Relaxed structures from a DFT study of these cases:
- Mo(CO)6 adsorbed on a full inhibitor layer of HCOOH (bound by HCOOH + OH* → CHO2* + H2O; 4.1 per nm²) on amorphous SiO2 with 4.1 OH per nm²
- the reaction [CHO2]* + Mo(CO)6 → [CHO2]Mo(CO)5* + CO at a full inhibitor layer of HCOOH (bound by HCOOH + OH* → CHO2* + H2O; 4.1 per nm²) on amorphous SiO2 with 4.1 OH per nm²
- the reaction Mo(CO)6 → Mo(CO)5* + CO at a full inhibitor layer of HCOOH (bound by HCOOH + OH* → CHO2* + H2O; 4.1 per nm²) on amorphous SiO2 with 4.1 OH per nm²
- Mo(CO)6 adsorbed on a full inhibitor layer of HCOOH (bound by HCOOH + OH* → CHO2* + H2O; 4.1 per nm²), less one molecule per cell, on amorphous SiO2 with 4.1 OH per nm²
- the reaction [CHO2]* + Mo(CO)6 → [CHO2]Mo(CO)5* + CO at a full inhibitor layer of HCOOH (bound by HCOOH + OH* → CHO2* + H2O; 4.1 per nm²), less one molecule per cell, on amorphous SiO2 with 4.1 OH per nm²
- the reaction Mo(CO)6 → Mo(CO)5* + CO at a full inhibitor layer of HCOOH (bound by HCOOH + OH* → CHO2* + H2O; 4.1 per nm²), less one molecule per cell, on amorphous SiO2 with 4.1 OH per nm²

They can include metastable forms and reference structures, such as a clean host or a free molecule. Learned potentials proposed many of the starting structures, and made any amorphous part.

A slab (C12H12MoO72Si29), relaxed in r2SCAN+rVV10 with the first 34 atoms held:
126
Lattice="12.0481 0 0 -0.1842 12.0409 0 0 0 30" pbc="T T F"
H 6.495 8.504 6
H 1.397 2.37 6.221
H 5.891 4.253 6.189
H 11.44 11.547 6.236
O 0.269 11.591 6.618
O 0.771 2.226 6.933
O 8.161 3.645 7.092
H 10.633 4.226 7.212
Si 6.606 3.958 7.436
Si 6.571 8.685 7.449
Si 0.771 0.764 7.654
O 7.192 10.182 7.744
H 2.94 4.14 7.884
Si 9.444 3.98 8.027
O 5.941 2.668 8.148
O 7.549 7.546 8.092
O 5.076 8.57 8.086
O 2.237 0.405 8.21
O 6.488 5.182 8.481
O 9.145 0.083 8.704
O 11.695 0.874 8.784
O 9.067 5.368 8.81
O 3.884 10.753 8.875
O 9.703 2.679 8.951
Si 7.654 6.183 8.968
Si 7.948 10.878 9.001
Si 3.326 0.06 9.346
Si 10.2 1.178 9.301
Si 4.285 9.267 9.312
O 8.806 9.659 9.647
O 2.968 8.441 9.835
O 6.863 11.426 10.101
O 5.329 9.28 10.562
O 2.308 11.819 10.685
Si 3.006 4.296 9.329
O 3.014 5.893 9.438
O 4.472 1.164 9.657
Si 5.356 2.517 9.662
O 4.375 3.747 9.986
O 1.799 3.606 10.165
O 7.324 6.419 10.537
Si 2.859 7.015 10.557
O 6.523 2.633 10.796
O 10.314 1.088 10.908
Si 9.21 9.478 11.217
O 1.412 6.781 11.255
O 11.722 3.255 11.549
O 10.69 9.994 11.532
O 4.145 7.014 11.556
Si 1.292 3.305 11.678
O 9.002 7.963 11.721
Si 7.104 11.474 11.704
O 9.025 3.175 11.769
Si 10.436 2.359 11.914
Si 4.958 8.39 11.908
Si 7.583 2.455 12.004
Si 7.658 7.088 11.962
Si 2.001 0.276 12.144
O 7.881 0.87 12.11
O 8.201 10.38 12.083
O 1.954 1.915 12.22
O 0.313 11.801 12.342
O 6.404 7.982 12.5
O 1.658 4.576 12.654
Si 1.163 6.132 12.72
O 5.847 11.208 12.688
Si 11.409 10.616 12.846
O 3.954 9.216 12.859
O 7.956 6.023 13.15
O 2.768 11.586 13.236
O 11.682 6.186 13.29
O 10.68 1.847 13.42
O 0.202 9.361 13.427
O 7.1 2.851 13.508
O 1.928 7.183 13.704
O 10.322 11.278 13.886
Si 3.347 10.252 13.952
Si 5.909 11.274 14.323
Si 1.157 8.466 14.383
Si 10.221 0.728 14.479
Si 8.287 6.316 14.704
O 6.144 0.76 14.771
Si 7.293 1.879 14.807
Si 11.244 6.569 14.822
O 9.719 7.055 14.819
O 7.232 10.392 14.765
O 8.701 1.086 14.894
O 2.299 9.463 14.906
O 4.567 10.649 14.926
O 5.355 6.171 14.953
O 0.951 0.041 15.341
C 5.881 7.138 15.424
O 7.212 7.365 15.391
O 0.145 7.742 15.436
O 8.384 4.888 15.507
H 5.319 3.68 15.588
O 11.397 5.201 15.721
O 11.02 0.949 15.905
H 5.363 7.958 15.939
O 3.512 1.6 15.962
C 7.649 10.276 16.047
C 0.26 0.644 16.119
H 8.57 9.684 16.1
O 7.035 2.696 16.194
C 6.003 3.547 16.437
C 0.432 4.739 16.398
H 1.224 5.493 16.527
O 0.487 3.623 16.809
C 8.774 4.895 16.827
C 3.706 1.137 16.99
O 7.08 10.763 16.979
H 0.587 1.018 17.092
H 8.902 3.873 17.191
O 5.89 4.094 17.49
O 8.938 5.897 17.453
O 4.367 9.49 17.77
C 4.215 10.557 18.149
C 6.059 0.876 18.783
O 7.167 1.133 18.808
Mo 4.044 0.404 18.875
C 1.9 11.926 19.092
O 0.809 11.612 19.239
C 3.648 2.294 19.592
O 3.414 3.34 19.977
C 4.197 11.777 20.791
O 4.382 11.411 21.855

A slab (C12H12MoO72Si29), relaxed in r2SCAN+rVV10 with the first 34 atoms held:
126
Lattice="12.0481 0 0 -0.1842 12.0409 0 0 0 30" pbc="T T F"
H 6.495 8.504 6
H 1.397 2.37 6.221
H 5.891 4.253 6.189
H 11.44 11.547 6.236
O 0.269 11.591 6.618
O 0.771 2.226 6.933
O 8.161 3.645 7.092
H 10.633 4.226 7.212
Si 6.606 3.958 7.436
Si 6.571 8.685 7.449
Si 0.771 0.764 7.654
O 7.192 10.182 7.744
H 2.94 4.14 7.884
Si 9.444 3.98 8.027
O 5.941 2.668 8.148
O 7.549 7.546 8.092
O 5.076 8.57 8.086
O 2.237 0.405 8.21
O 6.488 5.182 8.481
O 9.145 0.083 8.704
O 11.695 0.874 8.784
O 9.067 5.368 8.81
O 3.884 10.753 8.875
O 9.703 2.679 8.951
Si 7.654 6.183 8.968
Si 7.948 10.878 9.001
Si 3.326 0.06 9.346
Si 10.2 1.178 9.301
Si 4.285 9.267 9.312
O 8.806 9.659 9.647
O 2.968 8.441 9.835
O 6.863 11.426 10.101
O 5.329 9.28 10.562
O 2.308 11.819 10.685
Si 3.009 4.297 9.327
O 3.028 5.894 9.431
O 4.472 1.161 9.654
Si 5.353 2.514 9.658
O 4.374 3.743 9.988
O 1.795 3.613 10.158
O 7.314 6.436 10.524
Si 2.86 7.012 10.552
O 6.526 2.617 10.782
O 10.319 1.102 10.909
O 1.408 6.773 11.237
Si 9.196 9.485 11.221
O 11.722 3.27 11.548
O 10.662 10.035 11.544
O 4.143 7.013 11.557
Si 1.294 3.314 11.674
O 9.012 7.966 11.717
Si 7.097 11.48 11.709
O 9.013 3.185 11.766
Si 10.431 2.38 11.91
Si 4.971 8.379 11.908
Si 7.58 2.447 11.995
Si 7.679 7.075 11.951
Si 1.996 0.285 12.141
O 7.906 0.867 12.099
O 8.167 10.359 12.092
O 1.959 1.923 12.209
O 0.305 11.82 12.335
O 6.41 7.939 12.514
O 1.672 4.584 12.644
Si 1.164 6.134 12.709
O 5.85 11.251 12.716
O 3.98 9.211 12.871
Si 11.386 10.655 12.852
O 8.041 5.953 13.057
O 2.762 11.579 13.224
O 11.682 6.178 13.282
O 10.662 1.888 13.424
O 0.165 9.397 13.443
O 7.049 2.827 13.482
O 1.908 7.222 13.67
Si 3.348 10.253 13.946
O 10.327 11.331 13.916
Si 1.131 8.485 14.369
Si 5.894 11.291 14.356
Si 10.206 0.784 14.496
Si 8.396 6.052 14.624
O 5.52 5.553 14.712
O 6.128 0.772 14.836
Si 7.257 1.914 14.815
Si 11.29 6.529 14.83
O 7.205 10.395 14.814
O 8.682 1.147 14.918
O 9.732 6.926 14.877
O 2.279 9.478 14.892
O 4.547 10.658 14.933
O 1.022 0.538 15.209
O 8.723 4.526 15.159
C 5.901 6.558 15.24
O 7.2 6.883 15.402
O 0.126 7.759 15.43
O 11.622 5.156 15.668
H 5.253 7.34 15.661
O 10.996 1.019 15.932
H 4.937 2.95 16.009
C 0.28 0.904 16.08
C 7.458 10.088 16.111
O 6.99 2.797 16.17
H 8.345 9.446 16.184
O 2.832 5.888 16.276
C 9.109 4.356 16.46
C 5.801 3.316 16.584
H 9.473 3.338 16.629
C 0.024 4.972 16.937
O 6.797 10.469 17.031
H 0.586 1.187 17.092
C 3.171 6.416 17.235
O 9.078 5.232 17.271
O 0.263 3.884 17.357
O 5.738 4.086 17.49
H 0.128 5.905 17.507
O 3.397 10.264 17.822
C 3.518 9.202 18.221
O 6.823 7.292 18.392
C 5.701 7.279 18.589
Mo 3.675 7.304 19.003
C 1.687 7.369 19.462
O 0.57 7.417 19.704
C 3.833 5.414 19.812
O 3.904 4.369 20.257
C 4.096 8.115 20.849
O 4.319 8.55 21.879

A slab (C12H12MoO72Si29), relaxed in r2SCAN+rVV10 with the first 34 atoms held:
126
Lattice="12.0481 0 0 -0.1842 12.0409 0 0 0 30" pbc="T T F"
H 6.495 8.504 6
H 1.397 2.37 6.221
H 5.891 4.253 6.189
H 11.44 11.547 6.235
O 0.269 11.591 6.618
O 0.771 2.226 6.933
O 8.161 3.645 7.092
H 10.633 4.226 7.212
Si 6.606 3.958 7.436
Si 6.571 8.685 7.449
Si 0.771 0.764 7.654
O 7.192 10.182 7.744
H 2.94 4.14 7.884
Si 9.444 3.98 8.027
O 5.941 2.668 8.148
O 7.549 7.546 8.092
O 5.076 8.57 8.086
O 2.237 0.405 8.21
O 6.488 5.182 8.481
O 9.145 0.083 8.704
O 11.695 0.874 8.784
O 9.067 5.368 8.81
O 3.884 10.753 8.875
O 9.703 2.679 8.951
Si 7.654 6.183 8.968
Si 7.948 10.878 9.001
Si 3.326 0.06 9.346
Si 10.2 1.178 9.301
Si 4.285 9.267 9.312
O 8.806 9.659 9.647
O 2.968 8.441 9.835
O 6.863 11.426 10.101
O 5.329 9.28 10.562
O 2.308 11.819 10.685
Si 3.008 4.301 9.328
O 3.025 5.897 9.444
O 4.472 1.161 9.656
Si 5.352 2.516 9.656
O 4.371 3.742 9.989
O 1.792 3.62 10.157
O 7.324 6.439 10.528
Si 2.862 7.019 10.562
O 6.532 2.63 10.77
O 10.323 1.098 10.907
Si 9.195 9.479 11.219
O 1.41 6.794 11.252
O 11.72 3.276 11.544
O 10.667 10.032 11.507
O 4.141 7.022 11.571
Si 1.29 3.323 11.672
O 9.012 7.964 11.736
Si 7.101 11.48 11.71
O 9.026 3.184 11.759
Si 10.439 2.375 11.909
Si 4.976 8.388 11.919
Si 7.588 2.455 11.976
Si 7.679 7.068 11.966
Si 1.996 0.296 12.134
O 7.902 0.874 12.086
O 8.175 10.364 12.094
O 1.956 1.933 12.207
O 0.305 11.828 12.324
O 6.413 7.94 12.517
O 1.658 4.594 12.646
Si 1.15 6.144 12.715
O 5.862 11.253 12.73
Si 11.398 10.642 12.814
O 3.979 9.232 12.866
O 8.024 5.926 13.058
O 2.766 11.605 13.219
O 11.662 6.204 13.268
O 10.689 1.863 13.415
O 0.191 9.381 13.371
O 7.059 2.852 13.46
O 1.901 7.201 13.709
Si 3.345 10.273 13.937
O 10.329 11.293 13.88
Si 1.123 8.499 14.354
Si 5.888 11.325 14.368
Si 10.209 0.742 14.459
Si 8.448 5.859 14.61
O 6.12 0.816 14.826
O 8.679 1.104 14.849
Si 7.276 1.928 14.781
Si 11.285 6.543 14.825
O 9.036 4.328 14.918
O 9.707 6.838 14.917
O 2.258 9.509 14.871
O 7.183 10.432 14.881
O 4.531 10.699 14.935
O 0.996 0.328 15.276
O 0.083 7.809 15.404
O 7.143 6.208 15.489
O 11.728 5.193 15.652
O 10.98 0.963 15.91
C 0.25 0.766 16.108
O 7.049 2.892 16.082
C 9.383 4.074 16.208
O 4.365 7.83 16.205
C 7.545 10.418 16.186
H 9.864 3.097 16.31
H 8.405 9.762 16.346
C 0.297 4.991 16.844
C 6.997 6.561 16.808
O 6.984 11.053 17.035
H 0.538 1.063 17.122
O 9.196 4.846 17.106
C 4.039 8.462 17.101
O 7.31 7.631 17.224
C 6.557 2.55 17.313
O 0.477 3.894 17.268
H 0.603 5.922 17.344
H 6.52 5.755 17.377
O 4.205 0.327 17.463
H 6.509 1.465 17.48
O 0.501 9.952 17.607
C 3.858 11.33 17.91
C 1.55 9.754 18.022
O 6.237 3.387 18.094
Mo 3.436 9.506 18.759
C 5.37 9.391 19.499
C 2.901 7.718 19.615
O 6.425 9.362 19.922
O 2.577 6.724 20.073
C 2.868 10.464 20.486
O 2.548 10.985 21.449

A slab (C6H12O66Si29), relaxed in r2SCAN+rVV10 with the first 34 atoms held:
113
Lattice="12.0481 0 0 -0.1842 12.0409 0 0 0 25" pbc="T T F"
H 6.495 8.504 6
H 1.397 2.37 6.221
H 5.891 4.253 6.189
H 11.44 11.547 6.235
O 0.269 11.591 6.618
O 0.771 2.226 6.933
O 8.161 3.645 7.092
H 10.633 4.226 7.212
Si 6.606 3.958 7.436
Si 6.571 8.685 7.449
Si 0.771 0.764 7.654
O 7.192 10.182 7.744
H 2.94 4.14 7.884
Si 9.444 3.98 8.027
O 5.941 2.668 8.148
O 7.549 7.546 8.092
O 5.076 8.57 8.086
O 2.237 0.405 8.21
O 6.488 5.182 8.481
O 9.145 0.083 8.704
O 11.695 0.874 8.784
O 9.067 5.368 8.81
O 3.884 10.753 8.875
O 9.703 2.679 8.951
Si 7.654 6.183 8.968
Si 7.948 10.878 9.001
Si 3.326 0.06 9.347
Si 10.2 1.178 9.301
Si 4.285 9.267 9.312
O 8.806 9.659 9.647
O 2.968 8.441 9.835
O 6.863 11.426 10.101
O 5.329 9.28 10.562
O 2.308 11.819 10.685
Si 3.004 4.296 9.327
O 3.016 5.894 9.433
O 4.473 1.163 9.656
Si 5.355 2.518 9.663
O 4.371 3.745 9.986
O 1.792 3.61 10.159
O 7.319 6.421 10.535
Si 2.861 7.013 10.554
O 6.517 2.636 10.803
O 10.312 1.088 10.908
Si 9.201 9.477 11.218
O 1.415 6.783 11.25
O 11.72 3.253 11.549
O 10.682 9.996 11.527
O 4.147 7.012 11.553
Si 1.29 3.307 11.673
O 8.996 7.962 11.722
Si 7.1 11.474 11.706
O 9.022 3.178 11.761
Si 10.432 2.361 11.913
Si 4.958 8.388 11.906
Si 7.583 2.457 12.007
Si 7.655 7.083 11.961
Si 1.999 0.282 12.142
O 7.878 0.871 12.105
O 8.198 10.381 12.088
O 1.959 1.919 12.209
O 0.311 11.802 12.321
O 6.401 7.975 12.504
O 1.657 4.578 12.646
Si 1.162 6.131 12.714
O 5.847 11.21 12.698
Si 11.414 10.616 12.829
O 3.951 9.21 12.86
O 7.954 6.008 13.138
O 2.762 11.582 13.232
O 11.674 6.203 13.262
O 10.664 1.854 13.422
O 0.214 9.364 13.403
O 7.118 2.845 13.519
O 1.927 7.181 13.703
Si 3.345 10.252 13.947
O 10.367 11.278 13.907
Si 5.897 11.283 14.335
Si 1.153 8.465 14.37
Si 10.231 0.729 14.483
Si 8.296 6.294 14.691
O 6.118 0.777 14.771
Si 7.302 1.861 14.81
Si 11.237 6.578 14.793
O 9.71 7.067 14.788
O 7.214 10.401 14.795
O 8.695 1.04 14.879
O 5.398 6.019 14.946
O 2.284 9.473 14.901
O 4.556 10.646 14.929
O 1.054 0.663 15.172
C 5.874 7.016 15.408
O 7.194 7.304 15.395
O 0.125 7.757 15.419
O 8.432 4.865 15.487
O 11.445 5.188 15.64
O 11.006 0.955 15.927
H 5.311 7.821 15.898
H 5.141 3.255 15.992
C 0.293 0.927 16.064
C 7.619 10.331 16.087
O 7.114 2.683 16.205
H 8.521 9.711 16.17
C 6.052 3.439 16.581
C -0.034 4.94 16.847
C 8.853 4.866 16.791
O 7.061 10.876 16.992
H 0.586 1.175 17.089
H 8.955 3.845 17.162
O 0.059 3.83 17.271
H 0.318 5.844 17.363
O 9.096 5.865 17.401
O 6.132 4.219 17.478

A slab (C12H12MoO72Si29), relaxed in r2SCAN+rVV10 with the first 34 atoms held:
126
Lattice="12.0481 0 0 -0.1842 12.0409 0 0 0 30" pbc="T T F"
H 6.495 8.504 6
H 1.397 2.37 6.221
H 5.891 4.253 6.189
H 11.44 11.547 6.235
O 0.269 11.591 6.618
O 0.771 2.226 6.933
O 8.161 3.645 7.092
H 10.633 4.226 7.212
Si 6.606 3.958 7.436
Si 6.571 8.685 7.449
Si 0.771 0.764 7.654
O 7.192 10.182 7.744
H 2.94 4.14 7.884
Si 9.444 3.98 8.027
O 5.941 2.668 8.148
O 7.549 7.546 8.092
O 5.076 8.57 8.086
O 2.237 0.405 8.21
O 6.488 5.182 8.481
O 9.145 0.083 8.704
O 11.695 0.874 8.784
O 9.067 5.368 8.81
O 3.884 10.753 8.875
O 9.703 2.679 8.951
Si 7.654 6.183 8.968
Si 7.948 10.878 9.001
Si 3.326 0.06 9.346
Si 10.2 1.178 9.301
Si 4.285 9.267 9.312
O 8.806 9.659 9.647
O 2.968 8.441 9.835
O 6.863 11.426 10.101
O 5.329 9.28 10.562
O 2.308 11.819 10.685
Si 3.007 4.303 9.327
O 3.013 5.899 9.445
O 4.469 1.163 9.656
Si 5.352 2.517 9.657
O 4.37 3.745 9.986
O 1.791 3.628 10.16
O 7.311 6.441 10.524
Si 2.859 7.02 10.564
O 6.532 2.628 10.768
O 10.316 1.096 10.907
Si 9.199 9.472 11.219
O 1.41 6.804 11.266
O 11.714 3.275 11.534
O 10.681 9.994 11.528
O 4.14 7.019 11.568
Si 1.281 3.325 11.669
O 9.003 7.959 11.728
Si 7.108 11.478 11.706
O 9.022 3.182 11.76
Si 10.434 2.373 11.909
Si 4.974 8.383 11.915
Si 7.582 2.456 11.982
Si 7.669 7.064 11.964
Si 1.979 0.301 12.126
O 7.897 0.873 12.085
O 8.191 10.371 12.091
O 1.954 1.938 12.203
O 0.275 11.866 12.278
O 6.41 7.947 12.52
O 1.635 4.596 12.657
Si 1.138 6.151 12.722
O 5.868 11.226 12.721
Si 11.405 10.668 12.806
O 3.96 9.216 12.868
O 8.021 5.926 13.052
O 2.714 11.574 13.226
O 11.652 6.209 13.281
O 10.7 1.872 13.415
O 0.297 9.467 13.362
O 7.053 2.845 13.459
O 1.891 7.202 13.729
Si 3.35 10.271 13.932
O 10.328 11.304 13.869
O 3.933 2.614 14.418
Si 1.121 8.507 14.359
Si 5.912 11.31 14.357
Si 10.208 0.756 14.462
O 5.414 5.425 14.547
Si 8.382 5.909 14.624
O 6.139 0.791 14.816
O 8.684 1.133 14.841
Si 7.268 1.933 14.789
Si 11.215 6.581 14.822
O 9.645 6.897 14.894
O 2.307 9.468 14.939
O 7.175 10.387 14.884
O 4.539 10.702 14.917
O 8.906 4.395 15.025
C 3.424 3.39 15.058
O 0.962 0.281 15.235
O 0.014 7.866 15.355
C 5.864 6.037 15.472
H 1.533 5.014 15.625
O 7.15 6.456 15.555
O 11.534 5.285 15.765
O 10.974 0.94 15.915
C 0.595 4.527 15.923
C 0.233 0.704 16.094
O 6.991 2.876 16.085
C 7.647 10.453 16.157
C 9.232 4.157 16.348
H 8.431 9.701 16.312
H 9.718 3.181 16.446
O 0.529 3.42 16.36
H 5.309 6.344 16.364
O 7.259 11.233 16.976
H 0.538 0.935 17.118
C 6.124 2.7 17.134
O 9.013 4.927 17.227
O 3.473 0.6 17.404
H 5.94 1.644 17.371
O 5.555 8.717 17.426
C 4.456 9.04 17.391
Mo 2.478 9.546 17.416
C 2.983 11.539 17.37
C 0.483 9.968 17.516
C 2.038 7.573 17.619
O 11.409 10.184 17.618
O 5.662 3.635 17.702
O 1.805 6.466 17.815
C 2.56 9.627 19.362
O 2.603 9.678 20.51

A slab (C11H12MoO71Si29), relaxed in r2SCAN+rVV10 with the first 34 atoms held:
124
Lattice="12.0481 0 0 -0.1842 12.0409 0 0 0 30" pbc="T T F"
H 6.495 8.504 6
H 1.397 2.37 6.221
H 5.891 4.253 6.189
H 11.44 11.547 6.235
O 0.269 11.591 6.618
O 0.771 2.226 6.933
O 8.161 3.645 7.092
H 10.633 4.226 7.212
Si 6.606 3.958 7.436
Si 6.571 8.685 7.449
Si 0.771 0.764 7.654
O 7.192 10.182 7.744
H 2.94 4.14 7.884
Si 9.444 3.98 8.027
O 5.941 2.668 8.148
O 7.549 7.546 8.092
O 5.076 8.57 8.086
O 2.237 0.405 8.21
O 6.488 5.182 8.481
O 9.145 0.083 8.704
O 11.695 0.874 8.784
O 9.067 5.368 8.81
O 3.884 10.753 8.875
O 9.703 2.679 8.951
Si 7.654 6.183 8.968
Si 7.948 10.878 9.001
Si 3.326 0.06 9.346
Si 10.2 1.178 9.301
Si 4.285 9.267 9.312
O 8.806 9.659 9.647
O 2.968 8.441 9.835
O 6.863 11.426 10.101
O 5.329 9.28 10.562
O 2.308 11.819 10.685
Si 3.002 4.296 9.328
O 3.004 5.894 9.438
O 4.471 1.164 9.658
Si 5.356 2.52 9.664
O 4.37 3.747 9.984
O 1.792 3.614 10.167
O 7.308 6.426 10.528
Si 2.858 7.015 10.556
O 6.517 2.644 10.802
O 10.306 1.083 10.907
Si 9.205 9.471 11.218
O 1.412 6.797 11.261
O 10.695 9.964 11.533
O 11.719 3.243 11.553
O 4.143 7.012 11.555
Si 1.287 3.308 11.679
O 8.989 7.957 11.719
Si 7.104 11.472 11.706
O 9.023 3.174 11.76
Si 10.428 2.353 11.917
Si 4.959 8.387 11.905
Si 7.578 2.463 12.012
Si 7.652 7.073 11.959
Si 1.985 0.288 12.133
O 7.863 0.874 12.104
O 8.213 10.389 12.087
O 1.968 1.925 12.218
O 0.283 11.842 12.28
O 6.398 7.97 12.504
O 1.638 4.585 12.657
Si 1.146 6.141 12.717
O 5.857 11.18 12.699
Si 11.422 10.638 12.813
O 3.936 9.198 12.864
O 7.95 5.974 13.107
O 2.721 11.56 13.233
O 11.658 6.21 13.262
O 10.666 1.846 13.425
O 0.312 9.438 13.374
O 7.119 2.858 13.52
O 1.913 7.181 13.723
Si 3.347 10.253 13.941
O 10.356 11.27 13.884
Si 5.906 11.291 14.335
Si 1.141 8.475 14.368
Si 10.214 0.716 14.478
O 6.097 0.794 14.728
Si 8.25 6.241 14.678
Si 7.291 1.87 14.811
O 5.405 5.787 14.814
Si 11.174 6.601 14.782
O 9.644 7.062 14.779
O 7.191 10.394 14.846
O 8.678 1.033 14.854
O 4.55 10.662 14.918
O 2.317 9.444 14.954
O 0.989 0.386 15.195
C 5.782 6.841 15.243
O 7.076 7.211 15.322
O 0.049 7.81 15.363
O 8.441 4.819 15.466
H 5.129 7.638 15.619
H 1.355 5.064 15.661
O 11.345 5.263 15.717
O 10.984 0.926 15.921
C 0.428 4.561 15.978
C 0.254 0.754 16.076
O 7.105 2.666 16.213
H 5.062 2.967 16.196
C 7.583 10.416 16.152
H 8.397 9.701 16.322
O 0.395 3.497 16.509
C 5.994 3.308 16.67
C 8.787 4.894 16.8
O 7.094 11.133 16.972
H 0.566 0.979 17.099
H 8.981 3.898 17.202
O 3.462 0.656 17.345
C 2.94 11.605 17.343
O 8.868 5.929 17.385
C 0.4 10.026 17.434
O 6.066 4.14 17.516
Mo 2.398 9.62 17.456
O 11.319 10.226 17.481
C 1.942 7.652 17.674
C 4.367 9.113 17.684
O 1.687 6.55 17.866
O 5.441 8.788 17.91
C 2.331 9.777 19.396
O 2.287 9.867 20.541

A slab (C12H12MoO72Si29), relaxed in r2SCAN+rVV10 with the first 34 atoms held:
126
Lattice="12.0481 0 0 -0.1842 12.0409 0 0 0 30" pbc="T T F"
H 6.495 8.504 6
H 1.397 2.37 6.221
H 5.891 4.253 6.189
H 11.44 11.547 6.236
O 0.269 11.591 6.618
O 0.771 2.226 6.933
O 8.161 3.645 7.092
H 10.633 4.226 7.212
Si 6.606 3.958 7.436
Si 6.571 8.685 7.449
Si 0.771 0.764 7.654
O 7.192 10.182 7.744
H 2.94 4.14 7.884
Si 9.444 3.98 8.027
O 5.941 2.668 8.148
O 7.549 7.546 8.092
O 5.076 8.57 8.086
O 2.237 0.405 8.21
O 6.488 5.182 8.481
O 9.145 0.083 8.704
O 11.695 0.874 8.784
O 9.067 5.368 8.81
O 3.884 10.753 8.875
O 9.703 2.679 8.951
Si 7.654 6.183 8.968
Si 7.948 10.878 9.001
Si 3.326 0.06 9.346
Si 10.2 1.178 9.301
Si 4.285 9.267 9.312
O 8.806 9.659 9.647
O 2.968 8.441 9.835
O 6.863 11.426 10.101
O 5.329 9.28 10.562
O 2.308 11.819 10.685
Si 3.004 4.301 9.327
O 3.008 5.898 9.446
O 4.473 1.164 9.658
Si 5.354 2.52 9.661
O 4.371 3.748 9.986
O 1.791 3.609 10.153
O 7.325 6.426 10.531
Si 2.844 7.018 10.568
O 6.527 2.641 10.789
O 10.323 1.096 10.911
Si 9.21 9.485 11.214
O 1.399 6.77 11.27
O 10.69 10.013 11.502
O 11.737 3.26 11.577
O 4.132 7.022 11.567
Si 1.311 3.316 11.676
O 9.009 7.97 11.72
Si 7.107 11.48 11.704
O 9.037 3.181 11.759
Si 10.446 2.364 11.923
Si 4.964 8.389 11.911
Si 7.592 2.467 11.993
Si 7.675 7.08 11.957
Si 2.006 0.292 12.141
O 7.881 0.88 12.106
O 8.204 10.386 12.086
O 1.981 1.929 12.209
O 0.312 11.831 12.323
O 6.405 7.95 12.504
O 1.698 4.581 12.647
O 5.858 11.211 12.696
Si 1.187 6.132 12.754
Si 11.407 10.641 12.811
O 3.978 9.222 12.877
O 8.018 5.984 13.099
O 2.776 11.597 13.225
O 10.669 1.871 13.443
O 11.727 6.107 13.392
O 0.206 9.399 13.397
O 7.114 2.875 13.496
O 1.93 7.249 13.678
O 10.326 11.296 13.859
Si 3.355 10.27 13.951
Si 5.905 11.297 14.331
Si 1.147 8.508 14.371
Si 10.217 0.729 14.487
O 6.121 0.801 14.735
Si 8.344 6.218 14.665
Si 7.29 1.896 14.784
H 0.213 3.876 14.816
O 9.716 7.057 14.836
O 7.21 10.409 14.814
O 8.692 1.106 14.895
Si 11.257 6.592 14.888
O 2.282 9.513 14.9
O 4.562 10.678 14.934
O 5.576 5.629 14.995
O 1.034 0.622 15.193
C 5.891 6.747 15.303
O 7.163 7.181 15.317
O 8.589 4.755 15.383
O 0.125 7.817 15.425
H 5.197 7.539 15.609
O 2.405 5.203 15.661
C 11.931 4.124 15.835
O 10.976 0.833 15.945
H 4.986 2.985 15.885
O 11.394 5.357 15.953
C 0.262 0.751 16.107
C 7.579 10.341 16.12
O 7.012 2.724 16.184
H 8.401 9.626 16.248
C 5.821 3.172 16.57
C 2.981 5.014 16.646
C 8.79 4.746 16.747
O -0.043 3.384 16.767
O 7.07 10.985 16.987
H 9.18 3.78 17.076
H 0.536 0.804 17.163
O 8.561 5.689 17.438
C 4.582 0.392 17.636
O 5.7 3.756 17.622
O 3.987 11.48 18.068
C 4.718 6.567 18.346
O 5.15 7.628 18.284
Mo 3.813 4.735 18.452
C 2.77 2.984 18.612
O 2.11 2.054 18.73
C 2.231 5.632 19.188
O 1.293 6.163 19.593
C 4.529 4.479 20.382
O 4.848 4.372 21.471
